Relaxed point defects in Zr4N (Cmce)

Each is one defect in a periodic cell, named by the atoms that it adds and removes. Nearby atoms may have rearranged, and its site needn't be the most stable one. Unless it was free, the lattice is the bulk crystal's, which may come from another functional.

One interstitial H atom (HN8Zr32), relaxed in r2SCAN with the lattice free:
41
Lattice="6.4811 -0.0006 5.253 -6.4811 -0.0006 5.253 0 -11.4966 10.5072" pbc="T T T"
Zr 0.001 -3.834 3.824
Zr -1.61 -0.85 3.929
Zr 1.622 -0.837 3.93
N 0.008 -0.009 5.257
N 6.478 -0.009 5.257
Zr 0.009 -1.928 6.459
Zr -1.611 -4.905 6.551
Zr 1.624 -4.914 6.554
Zr -3.238 -1.895 6.666
Zr 3.243 -1.916 6.669
N 0.002 -5.752 7.866
N 3.243 -0.003 7.875
Zr 0.003 -3.834 9.077
Zr -1.618 -6.581 9.178
Zr 1.625 -6.581 9.173
Zr 1.615 -0.851 9.182
Zr -1.617 -0.838 9.183
Zr -0.002 -9.587 9.286
Zr -3.238 -3.83 9.283
Zr 3.243 -3.829 9.287
N -3.238 -5.745 10.492
N 3.243 -5.744 10.506
Zr -3.238 -7.659 11.7
Zr 3.243 -7.633 11.704
Zr -0.004 -1.928 11.712
Zr -1.62 -10.664 11.814
Zr 1.594 -10.665 11.816
Zr -1.619 -4.915 11.807
Zr 1.615 -4.906 11.804
Zr -0.001 -7.667 11.906
N 3.243 -11.464 13.137
N 0.002 -5.752 13.119
Zr -3.238 -9.609 14.349
Zr 3.243 -9.596 14.413
Zr -1.621 -6.581 14.426
Zr 1.622 -6.581 14.431
Zr 0.006 -9.587 14.539
H -3.238 -9.611 16.448
Zr -1.589 -10.665 17.069
Zr 1.624 -10.665 17.067
Zr 0.005 -7.668 17.159
